Relaxed structures from a DFT study of these cases:
- bulk wurtzite Al0.86Sc0.14N; ordered alloy with zigzag chains of the rarer cation, stress-free
- bulk fcc Pt; stress-free
- a shorted capacitor of wurtzite Al0.86Sc0.14N (0001) between Pt(111) electrodes; 8 cation planes thick, ordered alloy with zigzag chains of the rarer cation, fcc Pt strained to fit the film, abrupt single-domain model

They can include metastable forms, forms that only their symmetry keeps from distorting, and reference structures, such as a clean host or a free molecule. Many lattices were held, and may come from another functional. Learned potentials proposed many of the starting structures, and made any amorphous part.

A periodic stack of film and electrode (48 Al, 56 N, 45 Pt and 8 Sc atoms), relaxed in r2SCAN+rVV10 with its third lattice vector free:
157
Lattice="8.3742 0 0 -4.2013 7.2682 0 1.4748 -1.139 31.6389" pbc="T T T"
Al 5.373 1.053 0.001
Al 2.452 2.104 -0.002
N -1.029 6.081 1.84
N 8.259 -0.048 1.941
N 5.363 1.035 1.896
N 2.463 2.209 1.884
N -0.585 3.088 1.869
N 4.842 4.154 1.892
N 1.798 5.142 1.864
Sc 1.871 0.313 2.402
Al 7.141 1.395 2.444
Al 3.568 5.459 2.441
Al 4.229 2.452 2.475
Al 1.189 3.462 2.462
Al -1.744 4.462 2.46
Al 0.678 6.54 2.455
N 7.081 1.487 4.333
N 3.551 5.352 4.332
N 4.214 2.419 4.364
N 1.168 3.426 4.362
N -1.772 4.512 4.359
N 0.671 6.548 4.358
N 1.957 0.352 4.534
Sc 8.333 -0.033 4.921
Al 5.358 1.036 4.934
Al -0.612 3.122 4.942
Al 4.827 4.112 4.936
Al 1.792 5.123 4.943
Al 2.445 2.136 4.951
Al -1.093 6.178 4.958
N 5.357 1.032 6.839
N 2.471 2.244 6.833
N -0.581 3.068 6.842
N 4.855 4.157 6.839
N 1.813 5.162 6.837
N -1.039 6.084 6.836
N 8.261 -0.049 7.046
Sc 1.897 0.345 7.383
Al 4.236 2.458 7.43
Al 1.191 3.476 7.428
Al -1.741 4.455 7.433
Al 3.574 5.432 7.449
Al 0.678 6.544 7.429
Al 7.116 1.405 7.451
N 7.058 1.502 9.326
N 4.214 2.418 9.324
N 1.162 3.43 9.329
N -1.775 4.511 9.33
N 3.548 5.327 9.326
N 0.674 6.55 9.33
N 1.968 0.363 9.514
Sc 8.33 -0.034 9.845
Al 5.346 1.037 9.924
Al 2.447 2.15 9.925
Al -0.615 3.128 9.925
Al 4.831 4.102 9.924
Al 1.786 5.122 9.928
Al -1.094 6.177 9.928
N 5.345 1.032 11.826
N 2.472 2.255 11.803
N -0.581 3.072 11.822
N 4.857 4.152 11.824
N 1.805 5.164 11.819
N -1.041 6.079 11.803
N 8.251 -0.05 11.974
Sc 1.886 0.345 12.317
Al 7.119 1.399 12.411
Al 4.229 2.46 12.417
Al 1.19 3.477 12.408
Al -1.74 4.458 12.415
Al 3.573 5.44 12.41
Al 0.667 6.542 12.412
N 7.071 1.494 14.292
N 4.21 2.421 14.313
N 1.165 3.428 14.306
N -1.772 4.517 14.318
N 3.55 5.339 14.291
N 0.665 6.546 14.315
N 1.968 0.363 14.433
Sc 8.352 -0.032 14.832
Al 5.354 1.035 14.881
Al 2.435 2.131 14.901
Al -0.611 3.126 14.896
Al 4.828 4.112 14.891
Al 1.79 5.12 14.899
Al -1.109 6.197 14.917
N 5.354 1.034 16.785
N 2.455 2.235 16.783
N -0.578 3.062 16.801
N 4.852 4.161 16.803
N 1.802 5.162 16.797
N -1.068 6.114 16.807
N 8.248 -0.06 16.951
Al 7.116 1.379 17.414
Al 4.226 2.461 17.365
Al -1.719 4.457 17.417
Al 3.568 5.441 17.441
Al 0.663 6.547 17.407
Sc 1.856 0.368 17.49
Al 1.188 3.482 17.459
Pt 0.104 4.53 19.742
Pt 5.656 -0.32 19.794
Pt 8.466 -0.316 19.812
Pt 1.466 2.131 19.809
Pt 4.28 2.126 19.823
Pt 7.046 2.079 19.816
Pt 2.907 4.534 19.77
Pt 5.716 4.532 19.799
Pt 2.915 -0.297 19.907
Pt 0.084 1.288 22.14
Pt -1.302 3.717 22.125
Pt 1.487 3.718 22.123
Pt 4.278 3.715 22.136
Pt 2.876 6.131 22.133
Pt 2.879 1.297 22.157
Pt 5.669 1.287 22.172
Pt -2.714 6.135 22.157
Pt 0.105 6.118 22.16
Pt 1.464 0.461 24.418
Pt 7.059 0.467 24.44
Pt 0.06 2.893 24.395
Pt 2.878 2.862 24.403
Pt 5.671 2.879 24.433
Pt -1.306 5.333 24.406
Pt 1.497 5.322 24.407
Pt 4.28 5.294 24.405
Pt 4.291 0.476 24.452
Pt 8.376 -0.387 26.649
Pt 1.428 2.036 26.633
Pt 5.74 4.446 26.641
Pt 2.936 4.468 26.624
Pt 0.077 4.56 26.633
Pt 2.914 -0.257 26.66
Pt 5.65 -0.352 26.77
Pt 4.289 2.102 26.761
Pt 7.076 2.053 26.757
Pt 1.501 3.699 28.71
Pt -2.706 6.124 28.67
Pt 8.434 1.031 29.042
Pt 4.506 3.783 29.035
Pt 4.076 -1.001 29.106
Pt 5.68 1.27 29.069
Pt 2.874 1.517 29.07
Pt -1.062 3.578 29.065
Pt 2.68 5.98 29.068
N 4.975 4.15 31.047
N 8.527 0.435 31.052
N 5.687 1.276 31.142
N 2.635 2.21 31.097
N -0.36 3.428 31.091
N 2.219 5.437 31.096
N 3.526 -0.794 31.18
Sc 5.635 6.106 31.37
Al 0.841 2.034 31.602
Al 6.279 2.97 31.635
Al 3.244 3.947 31.601
Al 0.419 5.055 31.587
